Relaxed structures from a DFT study of HF adsorbed on bare tetragonal W2N(001), of the β-Mo2N type

They can include metastable forms and reference structures, such as a clean host or a free molecule. Learned potentials proposed many of the starting structures, and made any amorphous part.

A slab (FHN32W64), relaxed in r2SCAN+rVV10 with the first 48 atoms held:
98
Lattice="12.1025 0 0 0 12.1025 0 0 0 23" pbc="T T F"
W 3.026 0 5
W 9.077 0 5
W 0 3.026 5
W 6.051 3.026 5
W 3.026 6.051 5
W 9.077 6.051 5
W 0 9.077 5
W 6.051 9.077 5
N 4.538 1.513 5.143
N 10.59 1.513 5.143
N 1.513 4.538 5.143
N 7.564 4.538 5.143
N 4.538 7.564 5.143
N 10.59 7.564 5.143
N 1.513 10.59 5.143
N 7.564 10.59 5.143
W 0 0 5.286
W 6.051 0 5.286
W 3.026 3.026 5.286
W 9.077 3.026 5.286
W 0 6.051 5.286
W 6.051 6.051 5.286
W 3.026 9.077 5.286
W 9.077 9.077 5.286
W 1.513 1.513 6.96
W 7.564 1.513 6.96
W 4.538 4.538 6.96
W 10.59 4.538 6.96
W 1.513 7.564 6.96
W 7.564 7.564 6.96
W 4.538 10.59 6.96
W 10.59 10.59 6.96
N 3.026 0 7.103
N 9.077 0 7.103
N 0 3.026 7.103
N 6.051 3.026 7.103
N 3.026 6.051 7.103
N 9.077 6.051 7.103
N 0 9.077 7.103
N 6.051 9.077 7.103
W 4.538 1.513 7.246
W 10.59 1.513 7.246
W 1.513 4.538 7.246
W 7.564 4.538 7.246
W 4.538 7.564 7.246
W 10.59 7.564 7.246
W 1.513 10.59 7.246
W 7.564 10.59 7.246
W 0.002 0.002 9.135
W 6.055 0.001 9.142
N 1.511 1.511 9.074
N 7.566 1.512 9.078
W 3.018 3.018 9.147
W 9.075 3.024 9.14
N 4.537 4.537 9.079
N 10.59 4.54 9.075
W 0.001 6.055 9.142
W 6.052 6.052 9.146
N 1.512 7.566 9.078
N 7.571 7.571 9.081
W 3.024 9.074 9.14
N 4.54 10.59 9.075
N 10.596 10.596 9.05
W 9.086 9.086 9.151
W 3.029 0.003 9.344
W 0.003 3.029 9.344
W 6.049 3.026 9.345
W 3.026 6.049 9.345
W 9.076 6.051 9.343
W 6.051 9.076 9.343
W 12.089 9.08 9.351
W 9.08 12.089 9.351
W 4.547 1.512 10.986
W 10.602 1.526 10.979
W 1.512 4.547 10.986
W 7.566 4.534 10.981
W 10.584 7.548 10.983
W 4.534 7.566 10.981
W 1.526 10.602 10.979
W 7.548 10.584 10.983
W 1.53 1.53 11.086
W 7.57 1.509 11.084
W 4.542 4.542 11.084
W 10.588 4.528 11.081
W 7.543 7.543 11.086
W 1.509 7.57 11.084
W 4.528 10.588 11.081
W 10.561 10.561 11.094
N 12.097 12.097 11.339
N 3.034 3.034 11.358
N 9.074 3.024 11.353
N 6.043 6.043 11.367
N 12.1 6.049 11.353
N 3.024 9.074 11.353
N 9.054 9.054 11.355
N 6.049 12.1 11.353
F 10.761 10.762 13.403
H 11.428 11.428 13.355

A slab (FHN32W64), relaxed in r2SCAN+rVV10 with the first 48 atoms held:
98
Lattice="12.1025 0 0 0 12.1025 0 0 0 23" pbc="T T F"
W 3.026 0 5
W 9.077 0 5
W 0 3.026 5
W 6.051 3.026 5
W 3.026 6.051 5
W 9.077 6.051 5
W 0 9.077 5
W 6.051 9.077 5
N 4.538 1.513 5.143
N 10.59 1.513 5.143
N 1.513 4.538 5.143
N 7.564 4.538 5.143
N 4.538 7.564 5.143
N 10.59 7.564 5.143
N 1.513 10.59 5.143
N 7.564 10.59 5.143
W 0 0 5.286
W 6.051 0 5.286
W 3.026 3.026 5.286
W 9.077 3.026 5.286
W 0 6.051 5.286
W 6.051 6.051 5.286
W 3.026 9.077 5.286
W 9.077 9.077 5.286
W 1.513 1.513 6.96
W 7.564 1.513 6.96
W 4.538 4.538 6.96
W 10.59 4.538 6.96
W 1.513 7.564 6.96
W 7.564 7.564 6.96
W 4.538 10.59 6.96
W 10.59 10.59 6.96
N 3.026 0 7.103
N 9.077 0 7.103
N 0 3.026 7.103
N 6.051 3.026 7.103
N 3.026 6.051 7.103
N 9.077 6.051 7.103
N 0 9.077 7.103
N 6.051 9.077 7.103
W 4.538 1.513 7.246
W 10.59 1.513 7.246
W 1.513 4.538 7.246
W 7.564 4.538 7.246
W 4.538 7.564 7.246
W 10.59 7.564 7.246
W 1.513 10.59 7.246
W 7.564 10.59 7.246
N 1.526 1.52 9.072
N 7.561 1.507 9.06
W 9.073 3.026 9.129
N 4.548 4.547 9.105
N 10.601 4.53 9.078
W 6.06 6.076 9.113
W 12.084 6.066 9.147
N 1.517 7.567 9.074
N 7.57 7.575 9.058
W 3.034 9.102 9.129
W 9.049 9.067 9.122
N 4.535 10.598 9.069
N 10.59 10.584 9.078
W 6.078 12.054 9.098
W 12.096 12.08 9.146
W 3.024 3.03 9.242
W 6.046 3.018 9.334
W 12.088 2.963 9.341
W 9.066 6.032 9.332
W 3.08 6.099 9.322
W 0.016 9.09 9.332
W 9.063 12.074 9.331
W 2.986 0.016 9.379
W 6.057 9.082 9.351
W 1.566 4.591 10.82
W 10.551 1.527 10.961
W 4.622 1.647 11.007
W 7.6 4.561 10.956
W 4.545 7.553 10.983
W 10.593 7.567 10.959
W 1.534 10.556 10.985
W 7.569 10.598 10.988
W 1.299 1.363 11.138
W 7.588 1.458 11.059
W 10.597 4.546 11.077
W 1.49 7.549 11.074
W 7.578 7.541 11.069
W 10.558 10.537 11.076
W 4.553 10.614 11.077
W 4.527 4.485 11.172
N 9.06 3.022 11.346
N 6.042 6.04 11.315
N 9.047 9.046 11.346
N 3.034 9.072 11.34
N 6.053 12.094 11.348
N 12.079 6.059 11.377
N 11.981 11.976 11.408
N 4.294 2.984 12.444
F 1.595 1.76 12.98
H 3.654 2.861 13.225

A slab (FHN32W64), relaxed in rev-vdW-DF2 with the first 48 atoms held:
98
Lattice="12.1522 0 0 0 12.1522 0 0 0 23.0943" pbc="T T F"
W 3.038 0 5.02
W 9.114 0 5.02
W 0 3.038 5.02
W 6.076 3.038 5.02
W 3.038 6.076 5.02
W 9.114 6.076 5.02
W 0 9.114 5.02
W 6.076 9.114 5.02
N 4.557 1.519 5.164
N 10.633 1.519 5.164
N 1.519 4.557 5.164
N 7.595 4.557 5.164
N 4.557 7.595 5.164
N 10.633 7.595 5.164
N 1.519 10.633 5.164
N 7.595 10.633 5.164
W 0 0 5.308
W 6.076 0 5.308
W 3.038 3.038 5.308
W 9.114 3.038 5.308
W 0 6.076 5.308
W 6.076 6.076 5.308
W 3.038 9.114 5.308
W 9.114 9.114 5.308
W 1.519 1.519 6.989
W 7.595 1.519 6.989
W 4.557 4.557 6.989
W 10.633 4.557 6.989
W 1.519 7.595 6.989
W 7.595 7.595 6.989
W 4.557 10.633 6.989
W 10.633 10.633 6.989
N 3.038 0 7.132
N 9.114 0 7.132
N 0 3.038 7.132
N 6.076 3.038 7.132
N 3.038 6.076 7.132
N 9.114 6.076 7.132
N 0 9.114 7.132
N 6.076 9.114 7.132
W 4.557 1.519 7.276
W 10.633 1.519 7.276
W 1.519 4.557 7.276
W 7.595 4.557 7.276
W 4.557 7.595 7.276
W 10.633 7.595 7.276
W 1.519 10.633 7.276
W 7.595 10.633 7.276
N 1.518 1.52 9.124
N 7.592 1.516 9.118
N 4.559 4.559 9.117
N 10.633 4.557 9.122
N 1.521 7.598 9.118
N 7.595 7.594 9.126
N 4.549 10.64 9.095
N 10.631 10.631 9.117
W 0.002 -0.001 9.184
W 3.039 3.036 9.184
W 9.112 3.033 9.186
W 0.005 6.078 9.186
W 6.088 6.078 9.179
W 3.041 9.116 9.171
W 9.112 9.102 9.178
W 6.073 12.149 9.172
W 9.127 0.011 9.383
W -0.001 3.038 9.39
W 6.078 3.041 9.388
W 3.027 6.064 9.383
W 9.114 6.076 9.392
W 6.068 9.123 9.382
W 12.149 9.112 9.387
W 3.044 12.146 9.392
W 4.566 1.521 11.043
W 10.639 1.518 11.046
W 1.52 4.55 11.046
W 7.593 4.563 11.046
W 4.554 7.584 11.037
W 10.626 7.597 11.046
W 1.517 10.623 11.042
W 7.607 10.636 11.037
W 1.527 1.511 11.14
W 7.618 1.539 11.135
W 4.544 4.546 11.135
W 10.626 4.564 11.138
W 1.499 7.572 11.135
W 4.574 10.62 11.145
W 10.645 10.647 11.134
W 7.554 7.636 11.154
N 0.006 0.003 11.402
N 6.087 0.01 11.358
N 3.036 3.033 11.402
N 9.125 3.044 11.407
N 6.073 6.062 11.377
N 12.146 6.065 11.407
N 3.029 9.105 11.356
N 9.129 9.117 11.376
H 5.721 9.47 13.076
F 5.062 10.129 13.391

A slab (FHN32W64), relaxed in vdW-DF2 with the first 48 atoms held:
98
Lattice="12.4571 0 0 0 12.4571 0 0 0 23.6739" pbc="T T F"
W 3.115 0 5.146
W 9.343 0 5.146
W 0 3.115 5.146
W 6.228 3.115 5.146
W 3.115 6.228 5.146
W 9.343 6.228 5.146
W 0 9.343 5.146
W 6.228 9.343 5.146
N 4.671 1.557 5.294
N 10.9 1.557 5.294
N 1.557 4.671 5.294
N 7.786 4.671 5.294
N 4.671 7.786 5.294
N 10.9 7.786 5.294
N 1.557 10.9 5.294
N 7.786 10.9 5.294
W 0 0 5.441
W 6.228 0 5.441
W 3.115 3.115 5.441
W 9.343 3.115 5.441
W 0 6.228 5.441
W 6.228 6.228 5.441
W 3.115 9.343 5.441
W 9.343 9.343 5.441
W 1.557 1.557 7.164
W 7.786 1.557 7.164
W 4.671 4.671 7.164
W 10.9 4.671 7.164
W 1.557 7.786 7.164
W 7.786 7.786 7.164
W 4.671 10.9 7.164
W 10.9 10.9 7.164
N 3.115 0 7.311
N 9.343 0 7.311
N 0 3.115 7.311
N 6.228 3.115 7.311
N 3.115 6.228 7.311
N 9.343 6.228 7.311
N 0 9.343 7.311
N 6.228 9.343 7.311
W 4.671 1.557 7.458
W 10.9 1.557 7.458
W 1.557 4.671 7.458
W 7.786 4.671 7.458
W 4.671 7.786 7.458
W 10.9 7.786 7.458
W 1.557 10.9 7.458
W 7.786 10.9 7.458
N 4.663 10.907 9.327
N 7.777 1.547 9.36
N 1.556 1.558 9.369
W 3.116 3.112 9.412
W 9.34 3.108 9.415
N 4.678 4.677 9.357
N 10.901 4.67 9.368
W 0.006 6.232 9.415
W 6.244 6.232 9.399
N 1.567 7.794 9.359
N 7.79 7.782 9.358
W 3.12 9.348 9.391
W 9.339 9.328 9.398
N 10.895 10.893 9.357
W 0.002 12.456 9.412
W 6.223 12.451 9.393
W 9.37 0.026 9.669
W 0 3.114 9.681
W 6.234 3.12 9.674
W 3.089 6.201 9.669
W 9.343 6.228 9.681
W 12.451 9.337 9.674
W 6.22 9.352 9.665
W 3.121 12.451 9.678
W 4.693 1.554 11.335
W 10.911 1.556 11.344
W 1.559 4.66 11.343
W 7.773 4.687 11.341
W 4.665 7.774 11.328
W 10.884 7.799 11.34
W 1.561 10.878 11.335
W 7.798 10.906 11.328
W 1.574 1.54 11.442
W 7.834 1.605 11.435
W 4.642 4.645 11.432
W 10.888 4.684 11.441
W 1.509 7.737 11.435
W 7.739 7.832 11.445
W 4.692 10.882 11.434
W 10.928 10.931 11.432
N 6.249 0.018 11.63
N 3.098 9.324 11.628
N 0.014 0.007 11.702
N 3.107 3.101 11.702
N 9.365 3.132 11.712
N 6.219 6.212 11.653
N 12.44 6.206 11.712
N 9.36 9.352 11.652
H 5.73 9.843 13.705
F 5.054 10.518 13.825

A slab (FHN32W64), relaxed in RPBE with the first 48 atoms held:
98
Lattice="12.2417 0 0 0 12.2417 0 0 0 23.2645" pbc="T T F"
W 3.061 0 5.057
W 9.181 0 5.057
W 0 3.061 5.057
W 6.121 3.061 5.057
W 3.061 6.121 5.057
W 9.181 6.121 5.057
W 0 9.181 5.057
W 6.121 9.181 5.057
N 4.59 1.53 5.202
N 10.712 1.53 5.202
N 1.53 4.59 5.202
N 7.651 4.59 5.202
N 4.59 7.651 5.202
N 10.712 7.651 5.202
N 1.53 10.712 5.202
N 7.651 10.712 5.202
W 0 0 5.347
W 6.121 0 5.347
W 3.061 3.061 5.347
W 9.181 3.061 5.347
W 0 6.121 5.347
W 6.121 6.121 5.347
W 3.061 9.181 5.347
W 9.181 9.181 5.347
W 1.53 1.53 7.04
W 7.651 1.53 7.04
W 4.59 4.59 7.04
W 10.712 4.59 7.04
W 1.53 7.651 7.04
W 7.651 7.651 7.04
W 4.59 10.712 7.04
W 10.712 10.712 7.04
N 3.061 0 7.185
N 9.181 0 7.185
N 0 3.061 7.185
N 6.121 3.061 7.185
N 3.061 6.121 7.185
N 9.181 6.121 7.185
N 0 9.181 7.185
N 6.121 9.181 7.185
W 4.59 1.53 7.329
W 10.712 1.53 7.329
W 1.53 4.59 7.329
W 7.651 4.59 7.329
W 4.59 7.651 7.329
W 10.712 7.651 7.329
W 1.53 10.712 7.329
W 7.651 10.712 7.329
N 1.529 1.531 9.193
N 7.649 1.529 9.187
N 4.592 4.591 9.186
N 10.712 4.59 9.191
N 7.652 7.65 9.195
N 1.531 7.653 9.186
N 4.585 10.717 9.172
N 10.71 10.709 9.186
W 0.002 -0.001 9.264
W 3.061 3.058 9.264
W 9.18 3.057 9.265
W 0.004 6.122 9.265
W 6.132 6.121 9.261
W 3.061 9.182 9.254
W 9.181 9.17 9.261
W 6.119 12.24 9.255
W 9.194 0.011 9.457
W 0 3.06 9.464
W 6.123 3.064 9.461
W 3.05 6.108 9.457
W 9.181 6.121 9.466
W 6.114 9.189 9.455
W 12.238 9.179 9.461
W 3.066 12.237 9.467
W 4.599 1.531 11.12
W 10.717 1.529 11.123
W 1.532 4.584 11.123
W 7.648 4.597 11.123
W 4.588 7.644 11.117
W 10.705 7.654 11.123
W 1.53 10.702 11.12
W 7.658 10.713 11.117
W 1.537 1.523 11.217
W 7.673 1.548 11.211
W 4.579 4.583 11.212
W 10.706 4.597 11.216
W 1.512 7.629 11.211
W 7.614 7.688 11.229
W 4.608 10.697 11.223
W 10.72 10.724 11.211
N 0.005 0.002 11.51
N 6.131 0.011 11.471
N 3.058 3.056 11.51
N 9.192 3.066 11.513
N 6.118 6.108 11.49
N 12.236 6.111 11.513
N 3.05 9.172 11.469
N 9.194 9.184 11.489
H 5.749 9.555 13.265
F 5.124 10.179 13.662

A slab (FHN32W64), relaxed in rev-vdW-DF2 with the first 48 atoms held:
98
Lattice="12.1522 0 0 0 12.1522 0 0 0 23.0943" pbc="T T F"
W 3.038 0 5.02
W 9.114 0 5.02
W 0 3.038 5.02
W 6.076 3.038 5.02
W 3.038 6.076 5.02
W 9.114 6.076 5.02
W 0 9.114 5.02
W 6.076 9.114 5.02
N 4.557 1.519 5.164
N 10.633 1.519 5.164
N 1.519 4.557 5.164
N 7.595 4.557 5.164
N 4.557 7.595 5.164
N 10.633 7.595 5.164
N 1.519 10.633 5.164
N 7.595 10.633 5.164
W 0 0 5.308
W 6.076 0 5.308
W 3.038 3.038 5.308
W 9.114 3.038 5.308
W 0 6.076 5.308
W 6.076 6.076 5.308
W 3.038 9.114 5.308
W 9.114 9.114 5.308
W 1.519 1.519 6.989
W 7.595 1.519 6.989
W 4.557 4.557 6.989
W 10.633 4.557 6.989
W 1.519 7.595 6.989
W 7.595 7.595 6.989
W 4.557 10.633 6.989
W 10.633 10.633 6.989
N 3.038 0 7.132
N 9.114 0 7.132
N 0 3.038 7.132
N 6.076 3.038 7.132
N 3.038 6.076 7.132
N 9.114 6.076 7.132
N 0 9.114 7.132
N 6.076 9.114 7.132
W 4.557 1.519 7.276
W 10.633 1.519 7.276
W 1.519 4.557 7.276
W 7.595 4.557 7.276
W 4.557 7.595 7.276
W 10.633 7.595 7.276
W 1.519 10.633 7.276
W 7.595 10.633 7.276
N 7.591 1.522 9.05
N 1.52 1.521 9.116
N 4.565 4.551 9.088
N 10.626 4.552 9.12
N 1.523 7.591 9.128
N 7.593 7.594 9.116
N 4.561 10.64 9.12
N 10.628 10.638 9.127
W 6.103 0.034 9.178
W 12.149 0.003 9.188
W 3.057 3.047 9.159
W 9.079 3.009 9.179
W 0.003 6.074 9.188
W 6.068 6.058 9.156
W 3.039 9.11 9.189
W 9.111 9.118 9.188
W 3.043 0.005 9.38
W 9.098 0.017 9.409
W 6.073 3.04 9.436
W 12.147 3.036 9.381
W 3.058 6.056 9.406
W 9.108 6.071 9.379
W 0.001 9.114 9.386
W 6.077 9.118 9.381
W 4.519 1.477 11.04
W 10.633 1.543 11.042
W 1.501 4.527 11.026
W 7.636 4.597 11.04
W 4.589 7.612 11.026
W 10.643 7.598 11.034
W 1.516 10.624 11.035
W 7.571 10.634 11.042
W 1.483 1.485 11.131
W 10.659 4.587 11.133
W 1.521 7.593 11.14
W 7.631 7.633 11.131
W 4.526 10.604 11.133
W 10.63 10.636 11.137
W 7.589 1.525 11.243
W 4.558 4.55 11.237
N 3.02 3.018 11.331
N 6.095 6.093 11.325
N 9.125 3.055 11.356
N 0.011 6.08 11.415
N 3.033 9.102 11.415
N 9.125 9.13 11.412
N 6.058 12.14 11.355
N 12.137 12.142 11.411
H 7.555 1.559 12.989
F 4.572 4.545 13.149

A slab (FHN32W64), relaxed in vdW-DF2 with the first 48 atoms held:
98
Lattice="12.4571 0 0 0 12.4571 0 0 0 23.6739" pbc="T T F"
W 3.115 0 5.146
W 9.343 0 5.146
W 0 3.115 5.146
W 6.228 3.115 5.146
W 3.115 6.228 5.146
W 9.343 6.228 5.146
W 0 9.343 5.146
W 6.228 9.343 5.146
N 4.671 1.557 5.294
N 10.9 1.557 5.294
N 1.557 4.671 5.294
N 7.786 4.671 5.294
N 4.671 7.786 5.294
N 10.9 7.786 5.294
N 1.557 10.9 5.294
N 7.786 10.9 5.294
W 0 0 5.441
W 6.228 0 5.441
W 3.115 3.115 5.441
W 9.343 3.115 5.441
W 0 6.228 5.441
W 6.228 6.228 5.441
W 3.115 9.343 5.441
W 9.343 9.343 5.441
W 1.557 1.557 7.164
W 7.786 1.557 7.164
W 4.671 4.671 7.164
W 10.9 4.671 7.164
W 1.557 7.786 7.164
W 7.786 7.786 7.164
W 4.671 10.9 7.164
W 10.9 10.9 7.164
N 3.115 0 7.311
N 9.343 0 7.311
N 0 3.115 7.311
N 6.228 3.115 7.311
N 3.115 6.228 7.311
N 9.343 6.228 7.311
N 0 9.343 7.311
N 6.228 9.343 7.311
W 4.671 1.557 7.458
W 10.9 1.557 7.458
W 1.557 4.671 7.458
W 7.786 4.671 7.458
W 4.671 7.786 7.458
W 10.9 7.786 7.458
W 1.557 10.9 7.458
W 7.786 10.9 7.458
W 6.24 0.026 9.315
N 7.776 1.56 9.293
W 6.246 6.227 9.264
N 1.552 1.552 9.358
W 3.124 3.116 9.423
W 9.306 3.081 9.431
N 4.7 4.685 9.384
N 10.908 4.679 9.359
W 0.023 6.239 9.37
N 1.573 7.791 9.365
N 7.779 7.779 9.356
W 3.113 9.344 9.419
W 9.343 9.348 9.419
N 4.692 10.92 9.363
N 10.886 10.904 9.367
W 12.431 12.449 9.37
W 9.33 0.04 9.705
W 6.222 3.113 9.739
W 12.441 3.102 9.661
W 3.124 6.18 9.701
W 9.337 6.222 9.661
W 0.001 9.341 9.674
W 6.228 9.348 9.67
W 3.113 12.448 9.666
W 4.705 1.448 11.32
W 10.961 1.536 11.337
W 1.48 4.706 11.317
W 7.771 4.797 11.316
W 4.781 7.741 11.296
W 10.964 7.731 11.322
W 1.504 10.949 11.325
W 7.701 10.962 11.317
W 1.577 1.562 11.425
W 10.841 4.633 11.423
W 1.606 7.82 11.439
W 7.918 7.931 11.436
W 4.54 10.754 11.44
W 10.853 10.854 11.44
N 6.242 6.237 11.47
N 6.219 12.449 11.533
W 7.875 1.67 11.555
W 4.509 4.496 11.552
N 3.031 3.029 11.725
N 9.371 3.148 11.724
N 12.448 6.214 11.65
N 12.44 12.45 11.655
N 3.067 9.296 11.751
N 9.389 9.387 11.752
H 7.775 1.635 13.305
F 4.706 4.661 13.48

A slab (FHN32W64), relaxed in RPBE with the first 48 atoms held:
98
Lattice="12.2417 0 0 0 12.2417 0 0 0 23.2645" pbc="T T F"
W 3.061 0 5.057
W 9.181 0 5.057
W 0 3.061 5.057
W 6.121 3.061 5.057
W 3.061 6.121 5.057
W 9.181 6.121 5.057
W 0 9.181 5.057
W 6.121 9.181 5.057
N 4.59 1.53 5.202
N 10.712 1.53 5.202
N 1.53 4.59 5.202
N 7.651 4.59 5.202
N 4.59 7.651 5.202
N 10.712 7.651 5.202
N 1.53 10.712 5.202
N 7.651 10.712 5.202
W 0 0 5.347
W 6.121 0 5.347
W 3.061 3.061 5.347
W 9.181 3.061 5.347
W 0 6.121 5.347
W 6.121 6.121 5.347
W 3.061 9.181 5.347
W 9.181 9.181 5.347
W 1.53 1.53 7.04
W 7.651 1.53 7.04
W 4.59 4.59 7.04
W 10.712 4.59 7.04
W 1.53 7.651 7.04
W 7.651 7.651 7.04
W 4.59 10.712 7.04
W 10.712 10.712 7.04
N 3.061 0 7.185
N 9.181 0 7.185
N 0 3.061 7.185
N 6.121 3.061 7.185
N 3.061 6.121 7.185
N 9.181 6.121 7.185
N 0 9.181 7.185
N 6.121 9.181 7.185
W 4.59 1.53 7.329
W 10.712 1.53 7.329
W 1.53 4.59 7.329
W 7.651 4.59 7.329
W 4.59 7.651 7.329
W 10.712 7.651 7.329
W 1.53 10.712 7.329
W 7.651 10.712 7.329
N 7.646 1.535 9.116
N 1.532 1.532 9.184
W 3.084 3.073 9.243
N 4.598 4.584 9.157
N 10.706 4.586 9.189
W 6.109 6.099 9.237
N 1.534 7.647 9.199
N 7.65 7.649 9.183
N 4.595 10.718 9.189
N 10.705 10.717 9.197
W 6.153 0.04 9.26
W 12.237 0.001 9.266
W 9.141 3.028 9.261
W 0.004 6.12 9.268
W 3.061 9.178 9.268
W 9.18 9.185 9.267
W 3.064 0.002 9.451
W 9.163 0.019 9.488
W 6.118 3.063 9.52
W 12.238 3.058 9.452
W 3.081 6.099 9.484
W 9.179 6.118 9.45
W 0.001 9.181 9.46
W 6.122 9.185 9.451
W 4.551 1.484 11.118
W 10.713 1.557 11.119
W 1.511 4.557 11.103
W 7.696 4.633 11.117
W 4.626 7.668 11.102
W 10.722 7.652 11.11
W 1.528 10.702 11.11
W 7.622 10.712 11.118
W 1.493 1.493 11.205
W 10.741 4.622 11.208
W 1.532 7.651 11.218
W 7.69 7.692 11.204
W 4.558 10.68 11.208
W 10.708 10.714 11.215
W 7.648 1.536 11.333
W 4.59 4.582 11.323
N 3.038 3.036 11.437
N 6.143 6.14 11.428
N 9.197 3.081 11.461
N 0.012 6.126 11.522
N 3.055 9.169 11.522
N 9.193 9.198 11.517
N 6.101 12.227 11.459
N 12.226 12.23 11.517
H 7.618 1.566 13.079
F 4.606 4.577 13.253
